Relaxed surfaces of GeBe3Co4 (Im-3m)

Miller indices refer to the conventional cell with roughly a = 5.3 Å. A slab's termination, or an adsorbate's site, needn't be the most stable one. Unless it was free, the lattice is the bulk crystal's, which may come from another functional.

A (110) slab (9 Be, 12 Co and 3 Ge atoms), relaxed in r2SCAN with the first 12 atoms held:
24
Lattice="4.5961 0 0 -1.532 4.3332 0 0 0 23.4017" pbc="T T F"
Ge 1.532 2.167 5.501
Be 0 0 5.902
Co 2.298 0 5.877
Co -0.766 2.167 5.877
Co 0.79 1.118 7.635
Co 2.274 3.215 7.635
Be 3.083 1.07 7.677
Be -0.019 3.263 7.677
Ge 0 0 9.513
Co 2.298 0 9.513
Co -0.766 2.167 9.513
Be 1.532 2.167 9.513
Co 0.771 1.09 11.394
Be 3.068 1.081 11.382
Co 2.293 3.243 11.394
Be -0.004 3.252 11.382
Be 0 0 13.249
Co 2.298 0 13.24
Co -0.766 2.167 13.24
Ge 1.532 2.167 13.298
Be 3.07 1.079 15.05
Be -0.006 3.254 15.05
Co 0.732 1.036 15.113
Co 2.332 3.298 15.113

A (110) slab (9 Be, 12 Co and 3 Ge atoms), relaxed in r2SCAN with the first 12 atoms held:
24
Lattice="4.5961 0 0 -1.532 4.3332 0 0 0 23.4017" pbc="T T F"
Co 0.733 1.037 5.793
Co 2.331 3.296 5.793
Be 3.07 1.079 5.852
Be -0.006 3.254 5.852
Ge 1.532 2.167 7.611
Be 0 0 7.654
Co 2.298 0 7.662
Co -0.766 2.167 7.662
Co 0.766 1.083 9.513
Be 3.064 1.083 9.513
Be 0 3.25 9.513
Co 2.298 3.25 9.513
Ge 0 0 11.417
Co 2.298 0 11.372
Co -0.766 2.167 11.372
Be 1.532 2.167 11.384
Be 3.084 1.069 13.217
Be -0.02 3.264 13.217
Co 0.794 1.123 13.272
Co 2.27 3.21 13.272
Be 0 0 15.004
Co 2.298 0 15.02
Co -0.766 2.167 15.02
Ge 1.532 2.167 15.413

A (110) slab with Cl added as an adsorbate (27 Be, 1 Cl, 36 Co and 9 Ge atoms), relaxed in r2SCAN with the first 36 atoms held:
73
Lattice="-6.1281 4.3332 0 -1.532 -8.6664 0 0 0 23.4017" pbc="T T F"
Ge -6.128 -2.167 5.501
Ge -1.532 -2.167 5.501
Ge -3.064 2.167 5.501
Co -2.298 -6.5 5.877
Co -5.362 -4.333 5.877
Be -3.064 -4.333 5.902
Co -0.766 -4.333 5.877
Co -3.83 -2.167 5.877
Be -4.596 0 5.902
Co -2.298 0 5.877
Be 0 0 5.902
Co -5.362 2.167 5.877
Co -3.855 -5.451 7.635
Co -6.87 -3.215 7.635
Co -2.274 -3.215 7.635
Co -5.387 -1.118 7.635
Co -0.79 -1.118 7.635
Co -3.806 1.118 7.635
Be -1.551 -5.403 7.677
Be -4.578 -3.263 7.677
Be -3.083 -1.07 7.677
Be -6.11 1.07 7.677
Be -1.513 1.07 7.677
Be -4.615 3.263 7.677
Co -2.298 -6.5 9.513
Co -5.362 -4.333 9.513
Ge -3.064 -4.333 9.513
Co -0.766 -4.333 9.513
Be -6.128 -2.167 9.513
Co -3.83 -2.167 9.513
Be -1.532 -2.167 9.513
Ge -4.596 0 9.513
Co -2.298 0 9.513
Ge 0 0 9.513
Co -5.362 2.167 9.513
Be -3.064 2.167 9.513
Co -3.834 -5.426 11.393
Be -1.543 -5.42 11.382
Be -4.595 -3.252 11.371
Co -6.896 -3.242 11.397
Co -2.293 -3.239 11.395
Co -5.371 -1.092 11.395
Be -3.064 -1.072 11.382
Co -0.774 -1.084 11.397
Be -6.126 1.083 11.371
Co -3.823 1.09 11.393
Be -1.528 1.081 11.385
Be -4.601 3.253 11.377
Co -5.357 -4.323 13.219
Be -3.06 -4.331 13.234
Co -0.771 -4.337 13.221
Co -3.829 -2.161 13.221
Be -4.596 -0.005 13.234
Co -5.37 2.159 13.219
Co -2.303 -6.51 13.27
Ge -6.134 -2.173 13.31
Ge -1.527 -2.159 13.31
Co -2.29 0.008 13.27
Ge -3.068 2.169 13.297
Be -6.111 4.321 13.261
Be -1.525 -5.395 15.022
Be -4.593 -3.207 15.04
Be -3.082 -1.097 15.022
Be -6.167 1.066 15.04
Be -4.565 3.228 15.003
Co -3.819 -5.315 15.09
Co -2.348 -3.307 15.109
Co -5.325 -1.017 15.109
Co -3.922 1.039 15.09
Be -1.566 1.107 15.116
Co -6.859 -3.352 15.151
Co -0.658 -1.083 15.151
Cl -0.6 0.425 16.855

A (110) slab with Cl added as an adsorbate (27 Be, 1 Cl, 36 Co and 9 Ge atoms), relaxed in r2SCAN with the first 36 atoms held:
73
Lattice="-6.1281 4.3332 0 -1.532 -8.6664 0 0 0 23.4017" pbc="T T F"
Ge -6.128 -2.167 5.501
Ge -1.532 -2.167 5.501
Ge -3.064 2.167 5.501
Co -2.298 -6.5 5.877
Co -5.362 -4.333 5.877
Be -3.064 -4.333 5.902
Co -0.766 -4.333 5.877
Co -3.83 -2.167 5.877
Be -4.596 0 5.902
Co -2.298 0 5.877
Be 0 0 5.902
Co -5.362 2.167 5.877
Co -3.855 -5.451 7.635
Co -6.87 -3.215 7.635
Co -2.274 -3.215 7.635
Co -5.387 -1.118 7.635
Co -0.79 -1.118 7.635
Co -3.806 1.118 7.635
Be -1.551 -5.403 7.677
Be -4.578 -3.263 7.677
Be -3.083 -1.07 7.677
Be -6.11 1.07 7.677
Be -1.513 1.07 7.677
Be -4.615 3.263 7.677
Co -2.298 -6.5 9.513
Co -5.362 -4.333 9.513
Ge -3.064 -4.333 9.513
Co -0.766 -4.333 9.513
Be -6.128 -2.167 9.513
Co -3.83 -2.167 9.513
Be -1.532 -2.167 9.513
Ge -4.596 0 9.513
Co -2.298 0 9.513
Ge 0 0 9.513
Co -5.362 2.167 9.513
Be -3.064 2.167 9.513
Co -3.833 -5.418 11.389
Be -1.531 -5.411 11.373
Co -6.885 -3.239 11.392
Be -4.587 -3.243 11.386
Co -2.297 -3.245 11.403
Co -5.363 -1.088 11.403
Be -3.073 -1.09 11.386
Co -0.775 -1.094 11.392
Be -6.129 1.078 11.373
Co -3.827 1.085 11.389
Be -1.527 1.081 11.374
Be -4.601 3.252 11.374
Co -2.296 -6.503 13.22
Co -5.365 -4.333 13.229
Co -0.766 -4.333 13.245
Co -2.295 0 13.229
Be 0 0 13.228
Co -5.364 2.169 13.22
Be -3.067 -4.333 13.267
Ge -6.124 -2.164 13.307
Co -3.83 -2.167 13.284
Ge -1.536 -2.169 13.307
Be -4.593 0 13.267
Ge -3.064 2.167 13.272
Be -3.039 -7.551 15.037
Be -1.616 -5.501 15.046
Be -4.584 -3.264 15.049
Be -3.076 -1.07 15.049
Be -6.044 1.168 15.046
Be -4.621 3.217 15.037
Co -3.853 -5.38 15.101
Co -6.917 -3.341 15.092
Co -0.744 -0.993 15.092
Co -3.807 1.047 15.101
Co -2.309 -3.311 15.154
Co -5.351 -1.022 15.154
Cl -0.766 -4.333 16.656

A (110) slab with Cl added as an adsorbate (27 Be, 1 Cl, 36 Co and 9 Ge atoms), relaxed in r2SCAN with the first 36 atoms held:
73
Lattice="-6.1281 4.3332 0 -1.532 -8.6664 0 0 0 23.4017" pbc="T T F"
Ge -6.128 -2.167 5.501
Ge -1.532 -2.167 5.501
Ge -3.064 2.167 5.501
Co -2.298 -6.5 5.877
Co -5.362 -4.333 5.877
Be -3.064 -4.333 5.902
Co -0.766 -4.333 5.877
Co -3.83 -2.167 5.877
Be -4.596 0 5.902
Co -2.298 0 5.877
Be 0 0 5.902
Co -5.362 2.167 5.877
Co -3.855 -5.451 7.635
Co -6.87 -3.215 7.635
Co -2.274 -3.215 7.635
Co -5.387 -1.118 7.635
Co -0.79 -1.118 7.635
Co -3.806 1.118 7.635
Be -1.551 -5.403 7.677
Be -4.578 -3.263 7.677
Be -3.083 -1.07 7.677
Be -6.11 1.07 7.677
Be -1.513 1.07 7.677
Be -4.615 3.263 7.677
Co -2.298 -6.5 9.513
Co -5.362 -4.333 9.513
Ge -3.064 -4.333 9.513
Co -0.766 -4.333 9.513
Be -6.128 -2.167 9.513
Co -3.83 -2.167 9.513
Be -1.532 -2.167 9.513
Ge -4.596 0 9.513
Co -2.298 0 9.513
Ge 0 0 9.513
Co -5.362 2.167 9.513
Be -3.064 2.167 9.513
Co -3.837 -5.426 11.397
Be -1.533 -5.414 11.374
Be -4.593 -3.25 11.374
Co -6.887 -3.24 11.397
Co -2.294 -3.244 11.392
Co -5.365 -1.087 11.397
Be -3.067 -1.081 11.376
Co -0.77 -1.089 11.392
Be -6.125 1.081 11.376
Co -3.827 1.087 11.397
Be -1.531 1.081 11.374
Be -4.599 3.25 11.374
Co -2.298 -6.5 13.226
Be -7.657 -4.329 13.241
Co -5.362 -4.333 13.226
Be -3.067 -4.337 13.241
Co -3.833 -2.166 13.234
Co -6.893 -0.003 13.234
Co -2.299 0.003 13.233
Co -5.359 2.167 13.233
Ge -6.122 -2.158 13.313
Ge -1.532 -2.167 13.292
Be -4.596 0 13.284
Ge -3.07 2.158 13.312
Be -3.05 -7.572 15.031
Be -6.122 -5.399 15.031
Be -1.546 -5.428 15.031
Be -4.602 -3.267 15.031
Be -3.051 -1.092 15.022
Be -6.141 1.093 15.022
Co -3.792 -5.362 15.112
Co -6.932 -3.304 15.112
Co -2.34 -3.31 15.092
Co -0.724 -1.023 15.092
Co -5.331 -1.039 15.187
Co -3.861 1.04 15.186
Cl -4.596 0 17.001

A (110) slab with OH added as an adsorbate (27 Be, 36 Co, 9 Ge, 1 H and 1 O atoms), relaxed in r2SCAN with the first 36 atoms held:
74
Lattice="-6.1281 4.3332 0 -1.532 -8.6664 0 0 0 23.4017" pbc="T T F"
Ge -6.128 -2.167 5.501
Ge -1.532 -2.167 5.501
Ge -3.064 2.167 5.501
Co -2.298 -6.5 5.877
Co -5.362 -4.333 5.877
Be -3.064 -4.333 5.902
Co -0.766 -4.333 5.877
Co -3.83 -2.167 5.877
Be -4.596 0 5.902
Co -2.298 0 5.877
Be 0 0 5.902
Co -5.362 2.167 5.877
Co -3.855 -5.451 7.635
Co -6.87 -3.215 7.635
Co -2.274 -3.215 7.635
Co -5.387 -1.118 7.635
Co -0.79 -1.118 7.635
Co -3.806 1.118 7.635
Be -1.551 -5.403 7.677
Be -4.578 -3.263 7.677
Be -3.083 -1.07 7.677
Be -6.11 1.07 7.677
Be -1.513 1.07 7.677
Be -4.615 3.263 7.677
Co -2.298 -6.5 9.513
Co -5.362 -4.333 9.513
Ge -3.064 -4.333 9.513
Co -0.766 -4.333 9.513
Be -6.128 -2.167 9.513
Co -3.83 -2.167 9.513
Be -1.532 -2.167 9.513
Ge -4.596 0 9.513
Co -2.298 0 9.513
Ge 0 0 9.513
Co -5.362 2.167 9.513
Be -3.064 2.167 9.513
Be -6.125 -5.406 11.388
Co -3.834 -5.421 11.397
Be -1.532 -5.41 11.375
Be -4.599 -3.261 11.388
Co -6.89 -3.246 11.397
Co -2.299 -3.243 11.391
Co -5.366 -1.094 11.392
Be -3.061 -1.07 11.386
Co -0.765 -1.091 11.391
Be -6.131 1.07 11.386
Co -3.826 1.094 11.392
Be -1.532 1.077 11.375
Co -2.298 -6.5 13.222
Co -3.827 -2.157 13.235
Be -4.596 0 13.23
Co -5.365 2.157 13.235
Co -5.362 -4.333 13.277
Be -3.068 -4.325 13.251
Co -0.776 -4.344 13.251
Ge -6.126 -2.166 13.297
Ge -1.532 -2.167 13.278
Co -2.288 0.011 13.251
Ge -3.066 2.166 13.297
Be -6.124 4.325 13.251
Be -4.577 -3.24 15.049
Be -4.615 3.24 15.049
Co -3.813 -5.351 15.114
Be -1.508 -5.363 15.145
Co -6.911 -3.315 15.114
Co -2.335 -3.254 15.105
Be -3.042 -1.054 15.063
Co -0.729 -1.08 15.105
Co -5.295 -1.03 15.097
Co -3.898 1.03 15.097
Be -1.556 1.03 15.145
Be -6.15 1.054 15.063
O -2.298 -6.5 16.136
H -2.298 -6.5 17.103

A (110) slab with OH added as an adsorbate (27 Be, 36 Co, 9 Ge, 1 H and 1 O atoms), relaxed in r2SCAN with the first 36 atoms held:
74
Lattice="-6.1281 4.3332 0 -1.532 -8.6664 0 0 0 23.4017" pbc="T T F"
Ge -6.128 -2.167 5.501
Ge -1.532 -2.167 5.501
Ge -3.064 2.167 5.501
Co -2.298 -6.5 5.877
Co -5.362 -4.333 5.877
Be -3.064 -4.333 5.902
Co -0.766 -4.333 5.877
Co -3.83 -2.167 5.877
Be -4.596 0 5.902
Co -2.298 0 5.877
Be 0 0 5.902
Co -5.362 2.167 5.877
Co -3.855 -5.451 7.635
Co -6.87 -3.215 7.635
Co -2.274 -3.215 7.635
Co -5.387 -1.118 7.635
Co -0.79 -1.118 7.635
Co -3.806 1.118 7.635
Be -1.551 -5.403 7.677
Be -4.578 -3.263 7.677
Be -3.083 -1.07 7.677
Be -6.11 1.07 7.677
Be -1.513 1.07 7.677
Be -4.615 3.263 7.677
Co -2.298 -6.5 9.513
Co -5.362 -4.333 9.513
Ge -3.064 -4.333 9.513
Co -0.766 -4.333 9.513
Be -6.128 -2.167 9.513
Co -3.83 -2.167 9.513
Be -1.532 -2.167 9.513
Ge -4.596 0 9.513
Co -2.298 0 9.513
Ge 0 0 9.513
Co -5.362 2.167 9.513
Be -3.064 2.167 9.513
Co -3.842 -5.426 11.393
Be -1.534 -5.398 11.387
Be -4.593 -3.252 11.369
Co -6.889 -3.235 11.393
Co -2.289 -3.241 11.393
Co -5.374 -1.086 11.393
Be -3.071 -1.078 11.379
Co -0.771 -1.095 11.393
Be -6.123 1.08 11.389
Co -3.832 1.096 11.393
Be -1.529 1.081 11.369
Be -4.614 3.245 11.387
Co -2.3 -6.492 13.216
Be -7.651 -4.331 13.221
Co -5.37 -4.334 13.216
Be -3.063 -4.342 13.221
Co -3.841 -2.181 13.214
Be -4.569 -0.019 13.221
Co -2.288 0.015 13.214
Ge -6.127 -2.153 13.311
Ge -1.539 -2.162 13.304
Co -6.881 0.016 13.289
Co -5.373 2.149 13.289
Ge -3.076 2.161 13.311
Be -3.085 -7.515 15.039
Be -6.123 -5.369 15.019
Be -1.575 -5.437 15.019
Be -4.667 -3.252 15.039
Be -3.005 -1.125 14.992
Co -3.81 -5.33 15.105
Co -6.969 -3.298 15.105
Co -2.419 -3.307 15.088
Co -5.212 -1.066 15.129
Co -0.753 -0.95 15.088
Co -3.796 0.936 15.129
Be -6.243 1.165 15.217
O -5.322 0.514 16.326
H -5.36 0.54 17.285
